Relaxed structures: Fm-3m Cu(100) on P-3m1 CaMg2Sb2(0001)

15 cells of Cu(100) on 5 of CaMg2Sb2(0001), with [01-2] along [1-100]; the film is strained by +0.9% and −2.9% in the plane and +1.3% along its normal. The learned potential PET-MAD placed the film on the substrate, for up to three pairs of terminations. DFT then relaxed up to 6 Å on each side of the interface, with the rest of the substrate held and the rest of the film rigid, and the same atoms of each slab alone.

The interface (Ca15Cu105Mg30Sb30), relaxed in r2SCAN+rVV10:
180
Lattice="0 8.0572 0 -11.6295 -4.0286 0 0 0 46.08" pbc="T T F"
Mg -9.306 -2.681 6.614
Mg -6.981 1.347 6.614
Mg -2.329 1.347 6.614
Mg -4.655 5.376 6.614
Mg -0.003 5.376 6.614
Sb -6.979 -1.34 7.208
Sb -9.305 2.689 7.208
Sb -4.653 2.689 7.208
Sb -0.001 2.689 7.208
Sb -2.327 6.717 7.208
Ca -11.626 -4.027 9.165
Ca -9.3 0.002 9.165
Ca -4.648 0.002 9.165
Ca -6.974 4.031 9.165
Ca -2.322 4.031 9.165
Sb -9.304 -2.686 10.991
Sb -6.978 1.343 10.991
Sb -2.326 1.343 10.991
Sb -4.652 5.371 10.991
Sb 0 5.371 10.991
Mg -6.978 -1.343 11.919
Mg -9.304 2.686 11.919
Mg -4.652 2.686 11.919
Mg 0 2.686 11.919
Mg -2.326 6.714 11.919
Mg -9.304 -2.686 13.897
Mg -6.978 1.343 13.897
Mg -2.326 1.343 13.897
Mg -4.652 5.371 13.897
Mg 0 5.371 13.897
Sb -6.978 -1.343 14.824
Sb -9.304 2.686 14.824
Sb -4.652 2.686 14.824
Sb 0 2.686 14.824
Sb -2.326 6.714 14.824
Ca -9.304 0 16.677
Ca -4.652 0 16.677
Ca 0 0 16.677
Ca -6.978 4.029 16.677
Ca -2.326 4.029 16.677
Sb -9.304 -2.686 18.529
Sb -6.978 1.343 18.529
Sb -2.326 1.343 18.529
Sb -4.652 5.371 18.529
Sb 0 5.371 18.529
Mg -6.978 -1.343 19.457
Mg -9.304 2.686 19.457
Mg -4.652 2.686 19.457
Mg 0 2.686 19.457
Mg -2.326 6.714 19.457
Mg -9.304 -2.686 21.435
Mg -6.978 1.343 21.435
Mg -2.326 1.343 21.435
Mg -4.652 5.371 21.435
Mg 0 5.371 21.435
Sb -6.966 -1.337 22.346
Sb -9.303 2.693 22.337
Sb -4.63 2.674 22.369
Sb -0.008 2.695 22.357
Sb -2.335 6.711 22.371
Ca -9.286 0.09 24.137
Ca -6.91 3.991 24.136
Ca -4.668 -0.019 24.216
Ca -2.293 4.044 24.241
Ca -0.043 8.036 24.162
Sb -9.291 -2.658 25.648
Sb -4.696 5.314 26.104
Sb -6.988 1.312 26.191
Sb -11.61 1.447 26.233
Sb -2.158 1.391 26.203
Mg -7.117 -1.458 26.745
Mg -9.23 2.914 26.737
Mg -11.355 -1.268 26.755
Mg -4.565 2.568 26.76
Mg -2.422 6.747 26.796
Cu -9.591 -2.767 28.602
Cu -3.328 0.511 28.728
Cu -11.055 0.434 28.803
Cu -5.711 1.259 28.796
Cu -7.998 2.06 28.846
Cu -2.579 2.889 28.786
Cu -4.118 6.098 28.753
Cu -8.712 -0.38 28.862
Cu -1.02 -0.335 28.894
Cu -4.924 3.767 28.943
Cu -7.254 4.539 28.868
Cu -1.722 5.286 28.864
Cu -0.303 2.018 29.032
Cu -10.381 2.842 28.967
Cu -6.405 -1.153 29.09
Cu -10.309 -1.156 30.609
Cu -4.829 -0.29 30.635
Cu -4.134 2.091 30.589
Cu -8.784 3.685 30.607
Cu -3.314 4.503 30.637
Cu -2.581 6.899 30.591
Cu -11.092 -3.576 30.675
Cu -8.034 -1.987 30.667
Cu -7.212 0.488 30.705
Cu -9.54 1.239 30.658
Cu -1.847 1.244 30.716
Cu -6.462 2.892 30.657
Cu -1.03 3.681 30.661
Cu -5.648 5.302 30.725
Cu -0.253 6.079 30.715
Cu -9.555 -2.766 32.468
Cu -6.436 -1.137 32.468
Cu -8.776 -0.356 32.483
Cu -1.03 -0.356 32.482
Cu -11.095 0.444 32.47
Cu -3.354 0.462 32.487
Cu -5.659 1.284 32.471
Cu -8.002 2.082 32.475
Cu -0.243 2.075 32.469
Cu -10.315 2.875 32.481
Cu -2.582 2.88 32.476
Cu -4.886 3.683 32.474
Cu -7.233 4.485 32.478
Cu -1.802 5.293 32.485
Cu -4.103 6.115 32.471
Cu -11.099 -3.567 34.284
Cu -7.997 -1.956 34.284
Cu -10.323 -1.15 34.284
Cu -4.896 -0.345 34.284
Cu -7.222 0.461 34.284
Cu -9.548 1.267 34.284
Cu -1.795 1.267 34.284
Cu -4.121 2.073 34.284
Cu -6.447 2.878 34.284
Cu -8.773 3.684 34.284
Cu -1.02 3.684 34.284
Cu -3.346 4.49 34.284
Cu -5.672 5.295 34.284
Cu -0.244 6.101 34.284
Cu -2.57 6.907 34.284
Cu -9.548 -2.762 36.063
Cu -6.447 -1.15 36.063
Cu -8.773 -0.345 36.063
Cu -1.02 -0.345 36.063
Cu -11.099 0.461 36.063
Cu -3.346 0.461 36.063
Cu -5.672 1.267 36.063
Cu -7.998 2.072 36.063
Cu -0.245 2.072 36.063
Cu -10.324 2.878 36.063
Cu -2.571 2.878 36.063
Cu -4.897 3.684 36.063
Cu -7.222 4.49 36.063
Cu -1.795 5.295 36.063
Cu -4.121 6.101 36.063
Cu -11.1 -3.57 37.862
Cu -7.999 -1.959 37.862
Cu -10.324 -1.153 37.862
Cu -4.897 -0.347 37.862
Cu -7.223 0.458 37.862
Cu -9.549 1.264 37.862
Cu -1.796 1.264 37.862
Cu -4.122 2.07 37.862
Cu -6.448 2.875 37.862
Cu -8.774 3.681 37.862
Cu -1.021 3.681 37.862
Cu -3.347 4.487 37.862
Cu -5.673 5.293 37.862
Cu -0.245 6.098 37.862
Cu -2.571 6.904 37.862
Cu -9.548 -2.765 39.604
Cu -6.447 -1.154 39.604
Cu -8.773 -0.348 39.604
Cu -1.02 -0.348 39.604
Cu -11.099 0.458 39.604
Cu -3.346 0.457 39.604
Cu -5.672 1.263 39.604
Cu -7.997 2.069 39.604
Cu -0.244 2.069 39.604
Cu -10.323 2.875 39.604
Cu -2.57 2.875 39.604
Cu -4.896 3.68 39.604
Cu -7.222 4.486 39.604
Cu -1.795 5.292 39.604
Cu -4.121 6.097 39.604

The strained slab of Fm-3m Cu(100) alone (Cu105), relaxed in r2SCAN+rVV10:
105
Lattice="0 8.0572 0 -11.6295 -4.0286 0 0 0 24" pbc="T T F"
Cu -9.53 -2.751 6.614
Cu -6.426 -1.141 6.614
Cu -8.752 -0.334 6.614
Cu -1.002 -0.336 6.614
Cu -11.079 0.47 6.614
Cu -3.326 0.472 6.614
Cu -5.653 1.278 6.614
Cu -7.979 2.083 6.614
Cu -0.227 2.082 6.614
Cu -10.305 2.889 6.614
Cu -2.552 2.889 6.614
Cu -4.878 3.696 6.614
Cu -7.204 4.5 6.614
Cu -1.775 5.304 6.614
Cu -4.099 6.112 6.614
Cu -11.08 -3.557 8.374
Cu -7.978 -1.946 8.374
Cu -10.304 -1.14 8.374
Cu -4.877 -0.334 8.374
Cu -7.202 0.471 8.374
Cu -9.529 1.277 8.374
Cu -1.777 1.277 8.375
Cu -4.103 2.084 8.375
Cu -6.428 2.889 8.374
Cu -8.754 3.695 8.374
Cu -1 3.694 8.375
Cu -3.326 4.5 8.375
Cu -5.652 5.306 8.374
Cu -0.225 6.111 8.374
Cu -2.551 6.917 8.375
Cu -9.529 -2.751 10.192
Cu -6.428 -1.14 10.192
Cu -8.753 -0.334 10.192
Cu -1.001 -0.334 10.192
Cu -11.079 0.471 10.192
Cu -3.327 0.472 10.192
Cu -5.653 1.277 10.192
Cu -7.979 2.083 10.192
Cu -0.225 2.083 10.192
Cu -10.304 2.889 10.192
Cu -2.551 2.889 10.192
Cu -4.877 3.695 10.192
Cu -7.203 4.5 10.192
Cu -1.776 5.306 10.192
Cu -4.102 6.112 10.192
Cu -11.079 -3.557 12.002
Cu -7.978 -1.945 12.002
Cu -10.304 -1.14 12.002
Cu -4.877 -0.334 12.002
Cu -7.203 0.472 12.002
Cu -9.529 1.278 12.002
Cu -1.776 1.278 12.002
Cu -4.102 2.083 12.002
Cu -6.428 2.889 12.002
Cu -8.754 3.695 12.002
Cu -1 3.695 12.002
Cu -3.326 4.5 12.002
Cu -5.652 5.306 12.002
Cu -0.225 6.112 12.002
Cu -2.551 6.918 12.002
Cu -9.529 -2.751 13.781
Cu -6.428 -1.14 13.781
Cu -8.754 -0.334 13.781
Cu -1.001 -0.334 13.781
Cu -11.08 0.472 13.781
Cu -3.327 0.472 13.781
Cu -5.653 1.277 13.781
Cu -7.978 2.083 13.781
Cu -0.225 2.083 13.781
Cu -10.304 2.889 13.781
Cu -2.551 2.889 13.781
Cu -4.877 3.695 13.781
Cu -7.203 4.5 13.781
Cu -1.776 5.306 13.781
Cu -4.102 6.112 13.781
Cu -11.08 -3.559 15.58
Cu -7.979 -1.948 15.58
Cu -10.305 -1.142 15.58
Cu -4.878 -0.337 15.58
Cu -7.204 0.469 15.58
Cu -9.53 1.275 15.58
Cu -1.777 1.275 15.58
Cu -4.103 2.081 15.58
Cu -6.429 2.886 15.58
Cu -8.755 3.692 15.58
Cu -1.002 3.692 15.58
Cu -3.327 4.498 15.58
Cu -5.653 5.303 15.58
Cu -0.226 6.109 15.58
Cu -2.552 6.915 15.58
Cu -9.529 -2.755 17.323
Cu -6.428 -1.143 17.323
Cu -8.753 -0.337 17.323
Cu -1 -0.337 17.323
Cu -11.079 0.468 17.323
Cu -3.326 0.468 17.323
Cu -5.652 1.274 17.323
Cu -7.978 2.08 17.323
Cu -0.225 2.08 17.323
Cu -10.304 2.885 17.323
Cu -2.551 2.885 17.323
Cu -4.877 3.691 17.323
Cu -7.203 4.497 17.323
Cu -1.776 5.303 17.323
Cu -4.102 6.108 17.323
